Relaxed structures: amorphous Ge32S48Te20

A learned potential made each cell by melting and quenching, and DFT then relaxed it at 0 K.

A cell of the glass, with its volume free (Ge32S48Te20), relaxed in r2SCAN+rVV10:
100
Lattice="14.3929 0 0 0 14.3929 0 0 0 14.3929" pbc="T T T"
Ge 8.676 9.967 0.121
Ge 10.509 12.865 0.197
S 6.731 11.058 0.268
Ge 2.742 10.15 0.735
S 10.723 4.125 0.789
Te 5.529 4.68 1.009
S 8.064 7.993 0.986
Ge 12.881 3.691 1.095
S 10.441 10.809 1.132
Te 3.356 6.375 1.235
Te 0.568 8.823 1.158
Te 2.638 12.751 1.158
Ge 7.865 0.33 1.342
Te 2.246 2.124 1.305
S 10.076 0.059 1.687
S 13.994 5.524 1.659
Ge 1.662 4.593 1.992
S 4.357 9.603 2.185
S 12.9 2.073 2.647
Te 6.115 0.727 3.178
Ge 4.137 11.654 3.192
Te 6.926 5.53 3.255
Te 1.533 11.832 3.704
Te 7.919 11.442 3.752
Te 2.439 1.649 4.073
Ge 13.26 3.301 4.455
S 12.05 5.178 4.46
Te 1.437 4.16 4.657
Ge 5.879 12.907 4.764
S 10.583 13.831 4.926
Te 5.831 3.862 5.165
S 9.655 2.701 5.789
S 3.533 9.121 5.778
Ge 9.368 12.125 5.772
Te 8.851 6.58 5.953
Ge 10.608 4.716 6.12
S 13.21 1.868 6.17
Ge 11.104 1.094 6.338
S 12.029 8.616 6.444
Te 1.405 10.13 6.352
S 2.271 13.97 6.644
S 6.882 9.337 6.907
Te 4.907 5.668 7.046
Ge 11.023 10.594 7.078
S 12.888 11.891 7.335
S 5.438 1.451 7.449
S 7.978 12.802 7.447
Te 1.936 3.274 7.578
Ge 4.776 9.608 7.578
Ge 2.442 12.074 7.785
Ge 3.257 1.158 7.947
S 11.683 4.987 8.042
Ge 7.333 5.856 7.968
S 4.606 11.764 8.042
Ge 12.387 7.167 8.179
Ge 7.84 10.777 8.384
S 10.772 0.47 8.463
Te 0.582 6.931 8.48
S 7.999 3.833 8.676
Ge 12.482 13.472 8.884
S 14.147 0.569 8.976
S 9.913 10.246 8.973
Ge 6.105 2.756 9.21
S 4.268 8.257 9.309
S 7.921 7.272 9.645
S 1.345 11.77 9.701
S 11.337 7.844 10.036
S 3.312 0.384 10.056
Ge 1.273 13.927 10.234
Te 4.473 4.44 10.301
S 6.764 10.696 10.334
S 0.071 3.555 10.427
Ge 6.227 8.49 10.392
S 6.952 1.248 10.607
Ge 0.211 5.779 10.809
S 12.249 12.319 10.784
S 11.201 4.395 11.404
Ge 12.832 7.298 11.572
S 14.053 9.174 11.73
S 11.639 1.188 11.781
Ge 12.871 3.03 11.921
S 1.815 6.251 12.326
Ge 12.945 13.851 12.255
S 9.144 9.238 12.448
S 0.758 14.185 12.377
S 5.782 7.834 12.481
Ge 6.028 1.553 12.619
Te 3.929 3.08 12.68
S 8.491 5.492 12.71
S 9.212 12.94 12.77
S 3.017 9.689 12.942
S 5.447 13.803 13.038
Ge 1.231 8.341 13.055
Ge 7.887 7.548 13.193
Ge 10.634 5.344 13.316
S 11.876 7.159 13.598
S 14.086 2.954 13.769
Ge 7.312 13.097 14.024
Te 7.891 2.416 14.195
S 12.713 12.989 14.279

A cell of the glass, with its volume free (Ge32S48Te20), relaxed in r2SCAN+rVV10:
100
Lattice="14.3161 0 0 0 14.3161 0 0 0 14.3161" pbc="T T T"
Te 0.459 14.244 0.211
S 7.416 4.572 0.416
Ge 3.834 8.487 0.401
Ge 1.24 2.459 0.622
Ge 11.579 6.877 0.895
S 5.367 7.049 1.119
S 1.929 7.543 1.096
S 2.667 13.469 1.145
S 6.461 13.454 1.05
S 9.761 11.514 1.177
S 12.99 8.56 1.401
Ge 2.142 11.314 1.416
S 4.139 10.357 1.604
Ge 12.412 4.626 1.706
Te 9.216 7.523 1.847
S 10.659 3.415 2.224
Te 12.729 11.756 2.203
Ge 8.019 12.401 2.265
Te 12.883 0.194 2.521
S 3.675 4.265 2.849
Ge 9.519 9.902 2.783
Ge 1.634 3.325 2.986
S 7.451 10.567 3.421
Te 0.672 10.885 3.498
S 8.909 14.003 3.516
Te 14.086 4.969 3.726
S 6.77 2.535 3.78
S 5.34 13.596 4.017
Te 1.6 0.68 4.204
Te 10.423 4.718 4.543
Ge 7.123 0.505 4.588
S 6.549 5.88 4.605
Te 11.305 10.386 4.635
Ge 4.397 5.228 4.8
Ge 7.88 4.085 4.974
Te 2.939 7.396 4.996
Te 11.841 0.617 5.464
Ge 3.64 13.801 5.472
S 2.937 11.656 5.631
Ge 14.282 0.969 6.335
S 4.204 3.587 6.264
S 7.782 0.326 6.725
Te 9.789 9.071 6.762
S 6.282 11.358 6.967
S 0.513 2.966 7.094
Te 9.81 5.985 7.225
Ge 4.148 10.779 7.296
S 4.22 0.304 7.424
Te 8.833 3.324 7.38
Te 3.396 8.31 7.543
Te 11.025 13.116 7.537
S 13.528 10.181 7.608
Ge 6.123 13.48 7.635
S 0.78 13.599 7.56
Ge 4.436 4.521 8.306
Ge 13.403 12.347 8.268
S 6.157 5.952 8.445
Ge 11.568 9.626 8.568
S 2.495 5.336 8.911
S 12.478 1.434 9.17
Ge 14.237 2.716 9.282
Ge 7.154 4.121 9.268
S 3.394 11.539 9.302
S 5.321 2.851 9.521
S 10.583 11.343 9.726
S 11.775 7.76 9.804
S 6.559 13.561 9.779
S 9.517 0.783 10.265
S 13.957 4.661 10.327
S 1.722 2.016 10.393
S 6.545 10.004 10.351
Ge 5.282 11.848 10.444
S 14.05 12.168 10.414
Ge 1.854 4.25 10.872
Te 9.013 4.523 11.041
Ge 11.39 1.866 11.221
Ge 12.081 11.881 11.401
Ge 12.318 8.229 11.922
S 4.95 5.145 12.036
Ge 8.48 0.531 12.194
S 0.193 7.825 12.211
S 6.53 1.666 12.306
S 7.508 7.345 12.317
Ge 6.133 9.071 12.317
S 8.401 12.64 12.423
S 3.918 8.721 12.503
S 4.608 12.479 12.477
S 11.756 10.172 12.842
S 11.22 6.58 12.992
Te 11.8 13.875 12.97
Ge 7.96 3.225 13.061
Ge 2.889 4.97 13.13
Ge 6.186 6.055 13.581
Ge 6.547 12.197 13.552
S 9.462 1.748 13.836
Te 3.467 2.404 13.764
Te 13.64 3.818 13.856
S 1.041 10.76 13.857
S 6.959 10.099 14.1
Ge 0.398 8.658 14.266

A cell of the glass, with its volume free (Ge32S48Te20), relaxed in r2SCAN+rVV10:
100
Lattice="14.3613 0 0 0 14.3613 0 0 0 14.3613" pbc="T T T"
S 8.594 4.504 0.049
Ge 3.001 13.712 0.031
S 2.456 11.587 0.068
Ge 10.826 3.767 0.442
Ge 13.943 5.186 0.656
S 12.053 9.07 0.708
S 5.867 11.733 0.796
S 14.267 2.987 1.113
Ge 4.089 10.141 1.057
S 6.288 2.122 1.156
Ge 4.088 2.166 1.448
S 11.646 13.401 1.487
Ge 9.47 13.943 1.82
S 3.336 0.187 2.088
S 8.409 9.242 2.119
Ge 11.931 7.503 2.235
Ge 7.189 11.127 2.437
S 9.289 1.713 2.499
S 10.149 6.103 2.583
S 13.737 6.222 2.611
S 3.542 3.882 2.747
S 5.78 6.972 2.948
S 8.409 12.747 3.37
Ge 12.541 13.303 3.536
S 0.265 14.14 3.578
Ge 7.175 8.492 3.832
S 12.56 2.967 3.885
S 2.339 7.478 4.012
S 11.634 8.68 4.116
Ge 10.689 1.783 4.203
S 6.066 10.404 4.241
S 2.481 11.214 4.284
S 6.069 1.896 4.446
S 13.06 11.311 4.409
Ge 4.28 3.224 4.727
Ge 4.39 6.878 4.698
Ge 10.429 6.907 4.681
Ge 0.623 12.34 4.88
S 11.154 14.147 5.065
Ge 2.391 9.254 5.406
S 2.599 2.155 5.721
S 9.777 3.068 5.778
Ge 11.883 3.833 5.842
S 4.81 5.047 5.893
Te 8.312 7.545 5.98
S 11.96 6.014 6.073
S 4.562 13.61 6.321
Ge 5.995 0.954 6.458
Te 4.639 8.617 6.63
S 8.021 0.105 6.822
S 0.661 13.175 6.958
Te 0.464 9.183 7.088
Te 13.493 2.881 7.629
Ge 3.295 2.5 7.842
S 7.191 11.033 7.859
S 5.534 2.565 7.953
Ge 1.123 11.409 8.268
Ge 4.001 13.537 8.464
Ge 10.866 0.046 8.554
Te 2.129 4.772 8.57
Ge 7.54 13.138 8.568
S 3.312 11.448 8.862
S 2.573 0.792 9.131
S 9.78 2.063 9.148
Te 4.193 6.481 9.255
Te 10.956 7.636 9.454
Te 12.613 4.578 9.595
S 7.165 7.955 9.631
Te 10.432 10.395 9.638
Ge 7.749 10.111 9.83
S 5.795 13.847 9.762
S 9.261 13.167 9.958
Te 14.052 11.278 10.407
Ge 11.429 2.394 10.534
S 8.389 4.844 10.527
Te 12.797 0.259 10.587
Te 0.37 7.153 10.662
Ge 8.819 7.022 10.857
Te 4.062 4.853 11.529
S 6.778 2.264 11.892
S 0.491 3.347 11.901
Te 1.469 9.476 11.876
Te 6.837 11.209 11.923
Ge 1.468 5.376 12.173
Te 11.059 11.011 12.28
Ge 8.501 3.606 12.42
S 10.459 2.492 12.619
Te 4.298 8.678 12.868
S 4.678 14.094 12.914
Ge 11.72 8.137 12.953
Te 8.915 7.763 13.325
S 1.035 0.114 13.546
Ge 8.753 10.52 13.63
Ge 6.455 0.899 13.665
S 12.161 5.525 13.718
Te 5.19 6.176 13.7
Te 8.685 13.858 13.732
Ge 1.175 2.32 13.764
S 3.33 2.874 13.856
S 1.453 6.123 14.273

A cell of the glass, with its volume free (Ge32S48Te20), relaxed in r2SCAN+rVV10:
100
Lattice="14.1618 0 0 0 14.1618 0 0 0 14.1618" pbc="T T T"
S 7.519 6.342 0.318
S 9.99 1.162 0.365
Te 12.906 3.631 0.419
Ge 0.534 7.066 0.352
S 4.5 11.481 0.401
S 12.867 8.283 0.594
Ge 13.309 13.294 0.662
Ge 2.761 1.4 0.879
Ge 9.545 6.608 1.304
S 7.519 10.945 1.381
Te 10.983 11.164 1.447
Ge 2.628 12.191 1.375
S 3.513 3.296 1.786
S 9.705 4.23 1.78
Ge 5.484 10.492 2.151
Te 6.547 0.418 2.301
S 1.445 6.251 2.273
Te 5.162 7.966 2.508
S 2.834 14.104 2.542
S 1.931 10.58 2.726
S 13.727 13.505 2.938
Ge 5.211 2.499 3.016
Ge 8.999 10.441 2.958
S 6.505 4.42 3.305
S 11.956 6.132 3.4
Ge 12.161 12.072 3.568
Ge 8.695 3.064 3.657
Ge 14.083 5.586 3.789
Te 8.866 7.881 3.762
S 0.108 3.32 3.989
S 5.234 11.558 4.088
Ge 11.409 7.986 4.613
Ge 3.123 11.011 4.557
Te 13.093 9.985 4.843
Te 10.468 13.529 4.899
Ge 4.67 8.026 5.06
S 4.654 2.365 5.187
S 9.587 4.574 5.203
Ge 5.454 4.455 5.354
S 3.805 5.946 5.365
Te 8.887 11.363 5.402
S 2.293 12.86 5.478
S 0.465 6.729 5.626
S 2.85 9.178 5.758
Ge 0.112 3.009 6.219
S 6.348 8.689 6.278
S 13.963 0.887 6.876
S 8.293 1.648 6.878
S 2.058 3.777 6.966
Ge 8.545 3.859 7.015
Te 10.999 7.461 7.149
S 12.514 3.97 7.151
S 6.569 4.899 7.198
Ge 13.18 6.081 7.216
Ge 2.953 12.693 7.602
S 5.044 11.972 7.863
Te 11.675 11.824 8.213
S 1.401 11.262 8.314
S 3.055 0.576 8.512
Ge 5.86 7.738 8.457
S 9.686 4.535 8.838
Ge 0.905 1.019 8.866
Ge 1.525 4.555 8.974
S 0.271 6.43 9.043
Te 8.081 9.352 9.034
Ge 8.488 1.174 9.062
S 8.068 13.149 9.14
S 4.004 8.84 9.478
Te 12.58 9.581 9.504
S 3.545 5.14 9.732
S 10.593 1.138 9.774
Ge 4.612 10.889 9.8
Ge 10.21 13.072 9.977
S 0.571 2.873 10.093
S 7.044 2.445 10.209
Ge 1.297 11.929 10.426
S 0.068 13.828 10.436
Ge 8.354 4.192 10.638
S 6.913 5.848 10.979
Te 7.019 10.692 11.132
S 3.388 12.118 11.238
Te 13.86 10.453 11.81
Te 3.648 4.055 11.882
Te 10.208 8.147 12.019
S 10.372 12.314 12.025
S 9.926 4.025 12.247
Ge 7.843 7.27 12.477
S 6.165 8.816 12.468
S 7.143 13.934 12.467
Te 14.106 5.246 12.735
Te 2.334 8.176 13.004
S 4.013 0.862 13.266
Te 4.146 6.192 13.551
Ge 9.002 13.253 13.742
S 6.757 3.192 13.847
Ge 11.518 6.614 13.82
Te 0.365 1.478 13.855
S 1.182 12.402 13.908
Ge 6.152 1.015 13.96
Ge 8.979 3.029 14.046

A cell of the glass, with its volume free (Ge32S48Te20), relaxed in r2SCAN+rVV10:
100
Lattice="14.3198 0 0 0 14.3198 0 0 0 14.3198" pbc="T T T"
S 12.168 0.631 0.178
S 8.586 10.219 0.224
S 9.71 6.715 0.639
S 8.826 13.898 0.862
Ge 11.591 5.697 1.144
S 1.598 7.613 1.069
Ge 8.012 11.95 1.54
S 11.705 11.589 1.645
S 5.797 12.186 1.616
Ge 10.937 13.672 1.55
Ge 2.326 9.626 1.706
S 4.068 2.38 1.901
S 4.296 5.923 2.045
Ge 5.227 7.959 1.991
S 7.524 3.827 2.084
S 2.679 13.394 2.174
S 0.357 1.437 2.305
Te 11.357 3.479 2.564
S 1.048 4.713 2.653
S 0.593 10.579 2.704
Te 12.402 7.558 2.774
Ge 2.494 1.169 2.931
Ge 0.535 6.873 2.93
Ge 6.215 5.375 3.062
S 4.028 9.442 3.136
S 7.058 7.462 3.158
Ge 13.84 3.239 3.333
S 11.114 0.14 3.604
S 8.626 11.405 3.61
Ge 1.608 12.274 3.747
S 6.722 0.787 4.013
Ge 7.469 2.898 4.128
Ge 9.666 13.09 4.71
S 1.326 7.868 4.787
S 5.97 4.327 5.008
S 14.292 13.184 4.967
Te 3.309 1.171 5.382
Te 9.639 3.065 5.52
S 2.879 11.55 5.464
S 13.735 2.685 5.561
Ge 7.802 14.291 5.84
S 2.41 4.717 6.011
Te 11.021 11.52 6.237
Te 12.669 5.569 6.331
Ge 1.522 2.699 6.357
Ge 0.969 6.371 6.388
Ge 0.98 11.977 6.56
Te 6.671 12.139 6.806
Te 11.367 7.942 6.933
S 14.309 10.073 7.163
Te 8.071 1.938 7.51
S 4.847 5.474 7.93
Te 11.51 13.6 7.914
S 8.368 5.683 8.012
S 1.662 7.393 8.248
Te 4.548 13.216 8.157
S 1.518 2.076 8.494
S 1.031 12.922 8.58
S 11.995 2.741 8.775
Ge 13.228 4.618 8.889
Ge 9.894 7.076 8.884
Ge 2.995 5.768 9.168
Ge 0.267 10.891 9.227
Ge 6.561 5.987 9.308
Te 9.246 13.318 9.443
Ge 1.24 4.02 9.609
Te 9.026 9.339 9.655
Te 5.547 0.638 10.011
S 12.593 10.799 10.187
Te 6.423 8.344 10.404
S 1.928 10.128 10.518
Te 11.86 6.171 10.586
S 6.753 4.256 10.746
Ge 11.819 2.025 10.914
S 13.247 0.312 11.11
Te 9.334 1.294 11.261
Te 3.814 6.909 11.408
S 0.518 3.781 11.589
Te 0.812 8.51 11.929
Ge 13.289 10.236 12.252
S 5.709 11.731 12.308
Ge 5.173 13.914 12.347
Ge 11.799 4.075 12.366
Ge 5.373 4.967 12.351
S 10.561 12.332 12.473
S 3.662 3.635 12.849
Ge 12.446 13.472 12.84
Ge 8.763 6.003 12.854
S 3.173 0.072 13.274
S 14.116 12.054 13.267
Te 9.536 3.46 13.45
S 11.75 9.059 13.359
S 6.349 1.123 13.559
S 13.108 5.151 13.859
S 6.666 5.703 13.95
Ge 4.294 1.851 14.054
Ge 10.678 10.844 14.138
S 5.677 8.727 14.234
S 2.82 10.878 14.245
Ge 5.047 10.884 14.291

A cell of the glass, with its volume free (Ge32S48Te20), relaxed in r2SCAN+rVV10:
100
Lattice="14.2123 0 0 0 14.2123 0 0 0 14.2123" pbc="T T T"
S 4.855 12.094 0.032
S 9.187 0.039 0.204
Ge 9.583 2.238 0.233
Ge 11.211 13.28 0.28
Ge 6.098 1.479 0.483
S 13.038 5.595 0.468
S 7.572 3.158 0.634
S 9.532 5.757 0.725
S 4.211 2.644 0.894
Ge 2.857 11.792 1.019
Te 0.262 9.239 1.102
Ge 0.496 4.302 1.15
S 2.484 5.288 1.291
Ge 8.725 7.865 1.547
S 8.425 11.163 1.468
Ge 11.27 4.902 1.689
S 10.974 8.806 1.694
S 11.097 2.638 1.81
S 11.756 12.568 2.34
Ge 2.487 9.712 2.37
Te 1.68 13.683 2.385
Ge 10.379 10.754 2.513
Te 6.348 14.043 2.58
S 3.922 7.967 2.776
S 0.046 3.342 3.107
Ge 2.44 6.343 3.24
Te 6.521 5.478 3.472
S 0.379 7.09 3.638
S 11.399 5.597 3.828
Te 5.077 1.731 4.089
Te 8.272 3.476 4.213
Ge 13.52 5.16 4.165
Te 8.099 7.6 4.248
Ge 3.059 0.113 4.499
S 3.102 4.825 4.771
Te 2.129 10.346 4.852
Te 13.528 10.442 4.923
Te 5.918 10.756 4.98
Te 10.156 10.083 5.071
Te 8.742 14.065 5.163
Te 13.315 13.012 5.72
S 1.635 1.267 5.794
Ge 4.258 12.599 5.942
Ge 8.227 11.617 6.038
S 13.756 4.694 6.313
Ge 1.729 5.149 6.504
Ge 8.277 4.018 6.778
S 2.044 7.341 6.766
Te 10.637 1.19 6.863
Ge 5.643 2.112 7.031
S 6.468 5.322 7.062
S 10.17 5.165 7.224
Ge 3.103 2.016 7.375
S 5.58 13.912 7.501
S 3.022 11.783 7.671
S 8.664 8.19 7.789
S 12.997 8.741 8.002
S 2.291 3.936 8.247
S 8.006 11.698 8.298
Te 13.699 12.782 8.416
Ge 0.734 7.784 8.477
Te 8.364 2.126 8.637
Ge 9.433 6.404 8.913
Ge 3.888 13.381 8.968
Ge 11.769 0.15 9.069
S 2.643 0.918 9.343
Ge 6.185 5.019 9.258
Ge 8.673 9.797 9.306
S 5.986 2.798 9.546
Te 4.327 6.752 9.667
S 0.36 6.086 9.874
S 1.885 9.135 9.87
S 10.752 10.45 9.868
Ge 12.004 8.616 10.016
S 12.744 1.887 10.15
S 8.016 5.599 10.426
S 11.031 6.675 10.423
S 10.272 13.879 10.68
S 4.568 12.228 10.753
Ge 0.849 7.742 11.3
S 3.354 3.635 11.517
Ge 7.526 9.481 11.546
Ge 11.416 1.234 11.822
S 13.18 8.78 11.945
Ge 3.75 5.806 12.006
S 7.709 11.663 12.201
S 10.204 2.99 12.437
S 6.197 0.752 12.58
Ge 4.499 13.54 12.563
S 2.511 0.293 12.692
S 9.267 8.688 12.771
S 2.032 6.982 12.982
Te 5.417 8.854 13.001
S 11.248 11.485 13.213
Ge 2.883 2.429 13.331
S 12.688 0.408 13.508
Te 1.026 11.225 13.497
Te 5.77 6.246 13.603
Ge 9.199 10.756 13.58
S 0.722 2.736 13.817
